Relaxed crystal structures

BaPbTi2O6 (Amm2), relaxed in HSE06:
{"group": "Amm2", "cell": {"a": 3.872, "b": 7.762, "c": 8.902}, "sites": [["Ba", "2a", 0, 0, 0], ["Pb", "2a", 0, 0, 0.4509], ["Ti", "4e", 0.5, 0.2407, 0.7377], ["O", "2b", 0.5, 0, 0.2778], ["O", "2b", 0.5, 0, 0.7844], ["O", "4d", 0, 0.2431, 0.2796], ["O", "4e", 0.5, 0.2491, 0.5426]]}

BaPbTi2O6 (P4mm), relaxed in HSE06:
{"group": "P4mm", "cell": {"a": 3.899, "c": 8.483}, "sites": [["Ba", "1a", 0, 0, 0], ["Pb", "1a", 0, 0, 0.5098], ["Ti", "1b", 0.5, 0.5, 0.2599], ["Ti", "1b", 0.5, 0.5, 0.7401], ["O", "1b", 0.5, 0.5, 0.4687], ["O", "1b", 0.5, 0.5, 0.9486], ["O", "2c", 0.5, 0, 0.2224], ["O", "2c", 0.5, 0, 0.7102]]}

BaPbTi2O6 (Pmm2), relaxed in HSE06:
{"group": "Pmm2", "cell": {"a": 3.876, "b": 7.745, "c": 4.455}, "sites": [["Ba", "1a", 0, 0, 0], ["Pb", "1b", 0, 0.5, 0.9195], ["Ti", "2h", 0.5, 0.2503, 0.4853], ["O", "1c", 0.5, 0, 0.5527], ["O", "1d", 0.5, 0.5, 0.5882], ["O", "2g", 0, 0.2532, 0.5714], ["O", "2h", 0.5, 0.2481, 0.0952]]}
